Relaxed structures from a DFT study of B at the Σ9 (114)[1-10] symmetric tilt grain boundary in fcc Rh

They can include metastable forms and reference structures, such as a clean host or a free molecule. Learned potentials proposed many of the starting structures, and made any amorphous part.

A slab (BRh216, net moment 4.2 μB), relaxed in r2SCAN with the first 32 atoms held:
217
Lattice="10.7498 0 0 5.3749 11.4019 0 0 0 37.09" pbc="T T F"
Rh 3.36 7.096 17.914
Rh 6.048 7.096 17.914
Rh 8.735 7.096 17.914
Rh 11.423 7.096 17.914
Rh 2.017 0.627 18.522
Rh 4.704 0.627 18.522
Rh 7.391 0.627 18.522
Rh 10.079 0.627 18.522
Rh 4.704 5.004 19.015
Rh 7.391 5.004 19.015
Rh 10.079 5.004 19.015
Rh 12.767 5.004 19.015
Rh 4.704 8.548 19.587
Rh 7.391 8.548 19.587
Rh 10.079 8.548 19.587
Rh 12.767 8.548 19.587
Rh 3.36 2.859 19.709
Rh 6.048 2.859 19.709
Rh 8.735 2.859 19.709
Rh 11.423 2.859 19.709
Rh 6.048 10.693 20.263
Rh 8.735 10.693 20.263
Rh 11.423 10.693 20.263
Rh 14.11 10.693 20.263
Rh 3.36 6.315 20.772
Rh 6.048 6.315 20.772
Rh 8.735 6.315 20.772
Rh 11.423 6.315 20.772
Rh 2.017 1.376 21.355
Rh 4.704 1.376 21.355
Rh 7.391 1.376 21.355
Rh 10.079 1.376 21.355
Rh 3.361 5.947 6.498
Rh 6.048 5.947 6.498
Rh 8.736 5.947 6.498
Rh 11.423 5.947 6.498
Rh 3.361 3.238 7.383
Rh 6.048 3.238 7.383
Rh 8.736 3.238 7.383
Rh 11.423 3.238 7.383
Rh 4.704 7.884 7.696
Rh 7.391 7.884 7.696
Rh 10.079 7.884 7.696
Rh 12.766 7.884 7.696
Rh 2.018 0.885 7.955
Rh 4.705 0.885 7.955
Rh 7.393 0.885 7.955
Rh 10.08 0.885 7.955
Rh 4.705 5.326 8.582
Rh 7.392 5.326 8.582
Rh 10.08 5.326 8.582
Rh 12.767 5.326 8.582
Rh 6.049 9.922 8.886
Rh 8.736 9.922 8.886
Rh 11.423 9.922 8.886
Rh 14.111 9.922 8.886
Rh 2.017 2.854 9.573
Rh 4.705 2.854 9.573
Rh 7.392 2.854 9.573
Rh 10.08 2.854 9.573
Rh 6.049 7.318 9.898
Rh 8.736 7.318 9.898
Rh 11.424 7.318 9.898
Rh 14.111 7.318 9.898
Rh 2.017 0.31 10.415
Rh 4.705 0.31 10.415
Rh 7.392 0.31 10.415
Rh 10.079 0.31 10.415
Rh 3.361 4.776 10.811
Rh 6.048 4.776 10.811
Rh 8.736 4.776 10.811
Rh 11.423 4.776 10.811
Rh 4.705 9.212 11.216
Rh 7.393 9.212 11.216
Rh 10.08 9.212 11.216
Rh 12.767 9.212 11.216
Rh 3.361 2.223 11.752
Rh 6.048 2.223 11.752
Rh 8.736 2.223 11.753
Rh 11.423 2.223 11.753
Rh 4.705 6.691 12.119
Rh 7.392 6.691 12.119
Rh 10.079 6.691 12.119
Rh 12.767 6.691 12.119
Rh 6.048 11.081 12.633
Rh 8.736 11.081 12.633
Rh 11.423 11.081 12.633
Rh 14.11 11.081 12.633
Rh 2.017 4.149 13.04
Rh 4.705 4.149 13.04
Rh 7.392 4.149 13.04
Rh 10.079 4.149 13.04
Rh 6.048 8.592 13.503
Rh 8.736 8.592 13.503
Rh 11.423 8.592 13.503
Rh 14.111 8.592 13.503
Rh 2.017 1.558 13.975
Rh 4.704 1.558 13.975
Rh 7.392 1.558 13.975
Rh 10.079 1.558 13.975
Rh 3.36 6.081 14.351
Rh 6.048 6.081 14.351
Rh 8.735 6.081 14.351
Rh 11.422 6.081 14.351
Rh 7.393 10.46 14.944
Rh 10.08 10.46 14.944
Rh 12.767 10.46 14.944
Rh 15.455 10.46 14.944
Rh 3.361 3.476 15.217
Rh 6.048 3.476 15.217
Rh 8.736 3.476 15.217
Rh 11.423 3.476 15.217
Rh 4.704 7.988 15.782
Rh 7.391 7.989 15.782
Rh 10.079 7.989 15.782
Rh 12.766 7.989 15.782
Rh 0.673 0.943 16.234
Rh 3.361 0.943 16.234
Rh 6.048 0.943 16.233
Rh 8.735 0.943 16.234
Rh 4.704 5.369 16.479
Rh 7.391 5.369 16.478
Rh 10.079 5.369 16.479
Rh 12.766 5.369 16.478
Rh 2.017 2.934 17.415
Rh 4.705 2.934 17.415
Rh 7.392 2.935 17.415
Rh 10.079 2.934 17.415
Rh 6.047 9.837 17.383
Rh 8.735 9.837 17.381
Rh 11.422 9.837 17.381
Rh 14.109 9.837 17.381
Rh 2.016 4.138 21.919
Rh 4.703 4.138 21.918
Rh 7.391 4.138 21.918
Rh 10.078 4.138 21.918
Rh 6.048 8.629 21.876
Rh 8.736 8.629 21.875
Rh 11.423 8.629 21.875
Rh 14.109 8.629 21.875
Rh 6.047 11.063 22.81
Rh 8.733 11.062 22.81
Rh 11.422 11.063 22.812
Rh 14.111 11.063 22.81
Rh 4.704 6.648 23.066
Rh 7.391 6.648 23.066
Rh 10.079 6.647 23.066
Rh 12.765 6.647 23.067
Rh 3.36 2.28 23.473
Rh 6.047 2.279 23.477
Rh 8.735 2.28 23.473
Rh 11.422 2.28 23.475
Rh 4.703 9.169 24.074
Rh 7.392 9.169 24.074
Rh 10.078 9.168 24.078
Rh 12.767 9.167 24.078
Rh 3.361 4.751 24.346
Rh 6.048 4.752 24.349
Rh 8.735 4.751 24.346
Rh 11.423 4.752 24.35
Rh 2.024 0.361 24.936
Rh 4.707 0.364 24.933
Rh 7.389 0.364 24.933
Rh 10.071 0.361 24.936
Rh 6.048 7.267 25.339
Rh 8.737 7.262 25.338
Rh 11.422 7.269 25.342
Rh 14.108 7.262 25.338
Rh 2.018 2.878 25.764
Rh 4.703 2.873 25.758
Rh 7.392 2.873 25.758
Rh 10.077 2.878 25.764
Rh 6.048 9.834 26.261
Rh 8.737 9.845 26.264
Rh 11.422 9.843 26.269
Rh 14.107 9.845 26.264
Rh 4.702 5.366 26.631
Rh 7.393 5.366 26.631
Rh 10.077 5.377 26.632
Rh 12.767 5.377 26.632
Rh 0.673 0.993 27.116
Rh 6.048 0.957 27.145
Rh 3.368 0.961 27.153
Rh 8.727 0.961 27.153
Rh 4.708 7.873 27.563
Rh 7.384 7.874 27.563
Rh 10.075 7.895 27.562
Rh 12.768 7.895 27.562
Rh 3.358 3.466 27.991
Rh 6.047 3.46 27.991
Rh 8.736 3.466 27.992
Rh 11.422 3.492 28.01
Rh 7.439 10.4 28.477
Rh 15.406 10.4 28.477
Rh 10.081 10.463 28.477
Rh 12.764 10.463 28.477
Rh 3.364 6.05 28.928
Rh 6.048 6.022 28.926
Rh 8.731 6.05 28.93
Rh 11.423 6.074 28.918
B 0.674 0.423 29.152
Rh 4.731 1.606 29.441
Rh 7.366 1.606 29.441
Rh 2.144 1.736 29.585
Rh 9.953 1.737 29.584
Rh 6.048 8.493 29.737
Rh 8.74 8.558 29.736
Rh 11.423 8.568 29.728
Rh 14.105 8.558 29.736
Rh 4.704 4.146 30.108
Rh 7.391 4.146 30.108
Rh 2.007 4.22 30.123
Rh 10.089 4.22 30.122
Rh 8.777 11.074 30.632
Rh 11.423 11.08 30.606
Rh 14.068 11.075 30.632
Rh 6.047 10.825 30.845

A slab (BRh216, net moment 3.3 μB), relaxed in r2SCAN with the first 32 atoms held:
217
Lattice="10.7498 0 0 5.3749 11.4019 0 0 0 37.09" pbc="T T F"
Rh 3.36 7.096 17.914
Rh 6.048 7.096 17.914
Rh 8.735 7.096 17.914
Rh 11.423 7.096 17.914
Rh 2.017 0.627 18.522
Rh 4.704 0.627 18.522
Rh 7.391 0.627 18.522
Rh 10.079 0.627 18.522
Rh 4.704 5.004 19.015
Rh 7.391 5.004 19.015
Rh 10.079 5.004 19.015
Rh 12.767 5.004 19.015
Rh 4.704 8.548 19.587
Rh 7.391 8.548 19.587
Rh 10.079 8.548 19.587
Rh 12.767 8.548 19.587
Rh 3.36 2.859 19.709
Rh 6.048 2.859 19.709
Rh 8.735 2.859 19.709
Rh 11.423 2.859 19.709
Rh 6.048 10.693 20.263
Rh 8.735 10.693 20.263
Rh 11.423 10.693 20.263
Rh 14.11 10.693 20.263
Rh 3.36 6.315 20.772
Rh 6.048 6.315 20.772
Rh 8.735 6.315 20.772
Rh 11.423 6.315 20.772
Rh 2.017 1.376 21.355
Rh 4.704 1.376 21.355
Rh 7.391 1.376 21.355
Rh 10.079 1.376 21.355
Rh 3.422 5.988 6.413
Rh 11.362 5.987 6.413
Rh 6.054 5.986 6.503
Rh 8.73 5.986 6.503
B 12.767 4.52 6.583
Rh 3.39 3.16 7.326
Rh 11.393 3.161 7.325
Rh 6.053 3.244 7.386
Rh 8.731 3.243 7.386
Rh 4.718 7.929 7.719
Rh 7.392 7.909 7.704
Rh 10.066 7.93 7.719
Rh 12.766 7.914 7.683
Rh 2.018 0.838 7.965
Rh 4.722 0.828 7.968
Rh 10.064 0.827 7.968
Rh 7.393 0.868 7.966
Rh 4.717 5.334 8.572
Rh 7.392 5.322 8.575
Rh 10.068 5.334 8.572
Rh 12.767 5.356 8.61
Rh 6.049 9.946 8.891
Rh 8.736 9.946 8.891
Rh 11.425 9.927 8.892
Rh 14.109 9.927 8.893
Rh 2.017 2.837 9.558
Rh 4.701 2.85 9.565
Rh 7.392 2.849 9.57
Rh 10.084 2.849 9.565
Rh 6.05 7.319 9.9
Rh 8.735 7.319 9.9
Rh 11.422 7.325 9.88
Rh 14.112 7.326 9.88
Rh 2.017 0.304 10.43
Rh 4.707 0.309 10.434
Rh 7.392 0.314 10.43
Rh 10.076 0.309 10.434
Rh 3.363 4.769 10.794
Rh 6.049 4.773 10.805
Rh 8.735 4.773 10.805
Rh 11.421 4.769 10.793
Rh 4.704 9.209 11.227
Rh 7.393 9.207 11.223
Rh 10.081 9.209 11.227
Rh 12.767 9.211 11.223
Rh 3.361 2.226 11.748
Rh 11.423 2.226 11.748
Rh 6.049 2.224 11.755
Rh 8.735 2.223 11.755
Rh 4.702 6.689 12.116
Rh 7.392 6.687 12.116
Rh 10.082 6.689 12.116
Rh 12.767 6.687 12.111
Rh 6.049 11.081 12.641
Rh 8.735 11.081 12.641
Rh 11.423 11.078 12.641
Rh 14.11 11.078 12.641
Rh 2.017 4.151 13.037
Rh 4.704 4.153 13.036
Rh 7.392 4.152 13.038
Rh 10.08 4.153 13.036
Rh 6.048 8.589 13.505
Rh 8.736 8.59 13.506
Rh 11.424 8.589 13.507
Rh 14.11 8.589 13.507
Rh 2.017 1.559 13.976
Rh 4.702 1.561 13.974
Rh 7.392 1.561 13.972
Rh 10.081 1.56 13.974
Rh 3.359 6.08 14.349
Rh 6.047 6.08 14.35
Rh 8.736 6.08 14.35
Rh 11.423 6.08 14.349
Rh 7.392 10.459 14.949
Rh 10.08 10.459 14.947
Rh 12.767 10.46 14.949
Rh 15.454 10.459 14.947
Rh 3.36 3.477 15.215
Rh 6.048 3.477 15.217
Rh 8.736 3.477 15.217
Rh 11.424 3.477 15.215
Rh 4.704 7.987 15.783
Rh 7.391 7.987 15.783
Rh 10.078 7.988 15.783
Rh 12.766 7.987 15.783
Rh 0.673 0.945 16.233
Rh 3.361 0.944 16.233
Rh 6.049 0.945 16.233
Rh 8.735 0.945 16.233
Rh 4.703 5.369 16.478
Rh 7.391 5.37 16.477
Rh 10.079 5.369 16.477
Rh 12.766 5.369 16.478
Rh 2.017 2.935 17.415
Rh 4.704 2.935 17.414
Rh 7.392 2.936 17.414
Rh 10.08 2.935 17.414
Rh 6.047 9.837 17.384
Rh 8.735 9.837 17.383
Rh 11.422 9.837 17.384
Rh 14.11 9.837 17.384
Rh 2.016 4.139 21.918
Rh 4.703 4.139 21.918
Rh 7.391 4.139 21.918
Rh 10.078 4.139 21.918
Rh 6.048 8.629 21.876
Rh 8.735 8.629 21.876
Rh 11.423 8.629 21.876
Rh 14.11 8.629 21.876
Rh 6.047 11.062 22.809
Rh 8.735 11.062 22.809
Rh 11.422 11.062 22.809
Rh 14.109 11.062 22.809
Rh 4.704 6.648 23.067
Rh 7.391 6.648 23.067
Rh 10.079 6.648 23.067
Rh 12.766 6.648 23.067
Rh 3.36 2.279 23.474
Rh 6.047 2.279 23.474
Rh 8.735 2.279 23.473
Rh 11.422 2.279 23.473
Rh 4.704 9.17 24.077
Rh 7.391 9.17 24.077
Rh 10.079 9.17 24.077
Rh 12.766 9.17 24.077
Rh 3.361 4.753 24.35
Rh 6.048 4.753 24.35
Rh 8.735 4.753 24.35
Rh 11.423 4.753 24.35
Rh 2.016 0.363 24.935
Rh 4.704 0.363 24.935
Rh 7.391 0.363 24.935
Rh 10.079 0.363 24.935
Rh 6.048 7.27 25.341
Rh 8.735 7.27 25.341
Rh 11.422 7.27 25.341
Rh 14.11 7.27 25.341
Rh 2.016 2.875 25.753
Rh 4.704 2.875 25.753
Rh 7.391 2.875 25.753
Rh 10.079 2.875 25.753
Rh 6.047 9.843 26.273
Rh 8.735 9.843 26.273
Rh 11.422 9.843 26.273
Rh 14.11 9.843 26.273
Rh 4.704 5.375 26.63
Rh 7.391 5.375 26.63
Rh 10.078 5.375 26.63
Rh 12.766 5.375 26.63
Rh 0.673 0.959 27.148
Rh 3.36 0.959 27.148
Rh 6.048 0.959 27.148
Rh 8.735 0.959 27.148
Rh 4.703 7.888 27.569
Rh 7.39 7.888 27.569
Rh 10.078 7.888 27.569
Rh 12.765 7.888 27.569
Rh 3.36 3.464 27.984
Rh 6.047 3.464 27.984
Rh 8.735 3.464 27.984
Rh 11.422 3.464 27.984
Rh 7.392 10.46 28.474
Rh 10.079 10.46 28.474
Rh 12.767 10.46 28.474
Rh 15.454 10.46 28.474
Rh 3.36 6.038 28.925
Rh 6.048 6.038 28.925
Rh 8.735 6.038 28.925
Rh 11.423 6.038 28.925
Rh 2.017 1.624 29.427
Rh 4.705 1.624 29.427
Rh 7.392 1.624 29.427
Rh 10.079 1.624 29.427
Rh 6.048 8.569 29.725
Rh 8.736 8.569 29.725
Rh 11.423 8.569 29.725
Rh 14.11 8.569 29.725
Rh 2.017 4.142 30.102
Rh 4.704 4.142 30.102
Rh 7.391 4.142 30.102
Rh 10.079 4.142 30.102
Rh 6.048 11.108 30.59
Rh 8.735 11.108 30.59
Rh 11.423 11.108 30.59
Rh 14.11 11.108 30.59
